Relaxed surfaces of Cu3Ir4O12 (Im-3)

Miller indices refer to the conventional cell with roughly a = 7.5 Å. A slab's termination, or an adsorbate's site, needn't be the most stable one. Unless it was free, the lattice is the bulk crystal's, which may come from another functional.

A (310) slab with CO added as an adsorbate (CCu12Ir16O49, net moment 11.8 μB), relaxed in r2SCAN with the first 39 atoms held:
78
Lattice="7.3709 0 0 -3.6854 11.6544 0 0 0 23.5551" pbc="T T F"
O 1.527 0.087 6.042
O 5.844 0.087 6.042
O 3.685 1.842 6.331
Ir 1.945 1.712 6.974
Ir 5.426 1.712 6.974
Cu 3.685 7.602 7.024
O 0 10.468 7.069
Cu 0 8.63 7.219
O 0 1.962 7.272
O 2.46 6.088 7.299
O 4.911 6.088 7.299
O -2.037 8.679 7.529
O 2.037 8.679 7.529
Cu 3.685 4.677 7.687
Ir -1.836 10.873 7.698
Ir 1.836 10.873 7.698
O 2.285 3.404 8.09
O 5.086 3.404 8.09
O 0 7.069 8.159
O 3.685 11.09 8.226
Cu 0 1.165 8.905
Cu 3.685 1.165 8.905
Ir -1.843 6.993 8.905
Ir 1.843 6.993 8.905
O 3.685 6.697 9.569
O 0 2.862 9.716
O -1.353 10.563 9.657
O 1.353 10.563 9.657
O -1.306 5.399 9.953
O 1.306 5.399 9.953
Ir 1.843 3.496 10.07
Ir 5.528 3.496 10.07
Cu 0 9.323 10.07
O 2.379 1.593 10.188
O 4.992 1.593 10.188
O 3.685 4.131 10.424
O -1.353 8.084 10.483
O 1.353 8.084 10.483
O 0 0.295 10.572
Cu -0.008 5.822 11.243
Cu 3.66 5.834 11.23
Ir 1.832 11.643 11.247
Ir -1.822 11.652 11.216
O 3.647 7.587 11.927
O 0.004 11.445 11.935
O 5.938 3.53 12.025
O 1.241 3.697 11.967
O -2.411 10.074 12.248
Cu -0.002 2.378 12.338
Ir -1.88 8.159 12.412
Ir 1.823 8.168 12.446
O -1.365 6.247 12.467
O 1.306 6.253 12.507
O 2.276 10.118 12.48
O 1.478 1.289 12.659
O 6.274 0.957 12.846
O 3.642 4.965 12.887
O -0.045 8.787 12.906
Ir 1.794 4.702 13.642
Ir 5.501 4.714 13.617
Cu -0.088 10.506 13.652
Cu 3.769 10.483 13.675
O -0.048 4.415 14.226
O -2.43 8.236 14.196
O 2.331 8.218 14.237
O 3.751 0.568 14.51
Ir 1.925 1.25 14.531
Ir 5.463 1.414 14.547
O 2.309 3.093 14.515
O 4.888 3.167 14.564
Cu 3.65 6.993 14.663
O -2.088 11.053 14.657
O 2.291 5.785 15.05
O 5.026 5.81 15.03
O 2.599 11.244 15.196
O 0.022 1.503 15.368
C 7.116 0.258 16.013
O -3.529 11.623 17.081

A (310) slab with CO added as an adsorbate (CCu12Ir16O49, net moment 9.6 μB), relaxed in r2SCAN with the first 39 atoms held:
78
Lattice="7.3709 0 0 -3.6854 11.6544 0 0 0 23.5551" pbc="T T F"
O 1.527 0.087 6.042
O 5.844 0.087 6.042
O 3.685 1.842 6.331
Ir 1.945 1.712 6.974
Ir 5.426 1.712 6.974
Cu 3.685 7.602 7.024
O 0 10.468 7.069
Cu 0 8.63 7.219
O 0 1.962 7.272
O 2.46 6.088 7.299
O 4.911 6.088 7.299
O -2.037 8.679 7.529
O 2.037 8.679 7.529
Cu 3.685 4.677 7.687
Ir -1.836 10.873 7.698
Ir 1.836 10.873 7.698
O 2.285 3.404 8.09
O 5.086 3.404 8.09
O 0 7.069 8.159
O 3.685 11.09 8.226
Cu 0 1.165 8.905
Cu 3.685 1.165 8.905
Ir -1.843 6.993 8.905
Ir 1.843 6.993 8.905
O 3.685 6.697 9.569
O 0 2.862 9.716
O -1.353 10.563 9.657
O 1.353 10.563 9.657
O -1.306 5.399 9.953
O 1.306 5.399 9.953
Ir 1.843 3.496 10.07
Ir 5.528 3.496 10.07
Cu 0 9.323 10.07
O 2.379 1.593 10.188
O 4.992 1.593 10.188
O 3.685 4.131 10.424
O -1.353 8.084 10.483
O 1.353 8.084 10.483
O 0 0.295 10.572
Ir 1.859 0.008 11.232
Ir 5.512 0.008 11.232
Cu 3.685 5.832 11.229
Cu 0 5.827 11.255
O 3.685 7.574 11.945
O 0 11.473 11.93
O 1.313 3.601 11.978
O 6.058 3.601 11.978
O -2.372 10.091 12.302
O 2.372 10.091 12.302
Cu 0 2.351 12.392
Ir -1.848 8.177 12.438
Ir 1.848 8.177 12.438
O -1.337 6.253 12.518
O 1.337 6.253 12.518
O 1.304 1.097 12.798
O 6.067 1.097 12.798
O 3.685 4.925 12.865
O 0 8.808 12.913
Ir 1.827 4.681 13.609
Ir 5.544 4.681 13.609
Cu 3.685 10.521 13.681
Cu 0 10.551 13.82
O 0 4.365 14.228
O -2.39 8.236 14.22
O 2.39 8.236 14.22
O 2.322 3.03 14.391
O 5.049 3.03 14.391
Ir 2.355 1.192 14.508
Ir 5.016 1.192 14.508
Cu 3.685 6.971 14.651
O -1.783 11.082 14.664
O 1.783 11.082 14.664
O 2.322 5.764 15.02
O 5.049 5.764 15.02
O 3.685 1.27 15.889
O 0 2.186 16.511
C 0 3.269 16.945
O 0 4.333 17.396
